Relaxed crystal structures

Ir3ZnAl2 (P4/mmm), relaxed in r2SCAN:
{"group": "P4/mmm", "cell": {"a": 2.99, "c": 8.998}, "sites": [["Ir", "1a", 0, 0, 0], ["Ir", "2g", 0, 0, 0.3282], ["Zn", "1d", 0.5, 0.5, 0.5], ["Al", "2h", 0.5, 0.5, 0.1695]]}

Mg2IrPt2Zn (P4/mmm), relaxed in r2SCAN:
{"group": "P4/mmm", "cell": {"a": 3.105, "c": 9.132}, "sites": [["Ir", "1a", 0, 0, 0], ["Pt", "2g", 0, 0, 0.3396], ["Zn", "1d", 0.5, 0.5, 0.5], ["Mg", "2h", 0.5, 0.5, 0.1636]]}

LiMgPt3Zn (P4mm), relaxed in r2SCAN:
{"group": "P4mm", "cell": {"a": 2.893, "c": 10.131}, "sites": [["Pt", "1a", 0, 0, 0], ["Pt", "1a", 0, 0, 0.3565], ["Pt", "1a", 0, 0, 0.6848], ["Mg", "1b", 0.5, 0.5, 0.1748], ["Zn", "1b", 0.5, 0.5, 0.5237], ["Li", "1b", 0.5, 0.5, 0.8433]]}

LiMgPt3Zn (P3m1), relaxed in r2SCAN:
{"group": "P3m1", "cell": {"a": 4.297, "c": 5.256}, "sites": [["Pt", "1a", 0, 0, 0], ["Pt", "1c", "2/3", "1/3", 0.3243], ["Pt", "1b", "1/3", "2/3", 0.6705], ["Mg", "1a", 0, 0, 0.5031], ["Li", "1c", "2/3", "1/3", 0.8286], ["Zn", "1b", "1/3", "2/3", 0.1621]]}

Mg2IrPt2Zn (P3m1), relaxed in r2SCAN:
{"group": "P3m1", "cell": {"a": 4.354, "c": 5.324}, "sites": [["Ir", "1a", 0, 0, 0], ["Pt", "1c", "2/3", "1/3", 0.3204], ["Pt", "1b", "1/3", "2/3", 0.6614], ["Mg", "1a", 0, 0, 0.4956], ["Mg", "1c", "2/3", "1/3", 0.8271], ["Zn", "1b", "1/3", "2/3", 0.1576]]}

IrPt2Be2Zn (P4/mmm), relaxed in PBEsol:
{"group": "P4/mmm", "cell": {"a": 2.837, "c": 8.902}, "sites": [["Ir", "1a", 0, 0, 0], ["Pt", "2g", 0, 0, 0.3095], ["Zn", "1d", 0.5, 0.5, 0.5], ["Be", "2h", 0.5, 0.5, 0.1443]]}

Li2Pt2CuZn (P-6m2), relaxed in PBEsol:
{"group": "P-6m2", "cell": {"a": 4.108, "c": 5.373}, "sites": [["Pt", "2g", 0, 0, 0.2497], ["Zn", "1c", "1/3", "2/3", 0], ["Cu", "1e", "2/3", "1/3", 0], ["Li", "1d", "1/3", "2/3", 0.5], ["Li", "1f", "2/3", "1/3", 0.5]]}

Ir3ZnGa2 (P4/mmm), relaxed in r2SCAN:
{"group": "P4/mmm", "cell": {"a": 3.017, "c": 9.032}, "sites": [["Ir", "1a", 0, 0, 0], ["Ir", "2g", 0, 0, 0.3296], ["Zn", "1d", 0.5, 0.5, 0.5], ["Ga", "2h", 0.5, 0.5, 0.1711]]}

Ir3ZnIn2 (P-3m1), relaxed in PBEsol:
{"group": "P-3m1", "cell": {"a": 4.439, "c": 5.458}, "sites": [["Ir", "1a", 0, 0, 0], ["Ir", "2d", "1/3", "2/3", 0.662], ["Zn", "1b", 0, 0, 0.5], ["In", "2d", "1/3", "2/3", 0.1721]]}

LiPt3BeZn (P3m1), relaxed in r2SCAN:
{"group": "P3m1", "cell": {"a": 4.139, "c": 5.106}, "sites": [["Pt", "1a", 0, 0, 0], ["Pt", "1c", "2/3", "1/3", 0.3536], ["Pt", "1b", "1/3", "2/3", 0.6592], ["Be", "1a", 0, 0, 0.5234], ["Li", "1c", "2/3", "1/3", 0.8445], ["Zn", "1b", "1/3", "2/3", 0.1597]]}

LiPt3BeZn (P4mm), relaxed in r2SCAN:
{"group": "P4mm", "cell": {"a": 2.903, "c": 8.953}, "sites": [["Pt", "1a", 0, 0, 0], ["Pt", "1a", 0, 0, 0.3066], ["Pt", "1a", 0, 0, 0.6689], ["Be", "1b", 0.5, 0.5, 0.1452], ["Zn", "1b", 0.5, 0.5, 0.4931], ["Li", "1b", 0.5, 0.5, 0.8328]]}
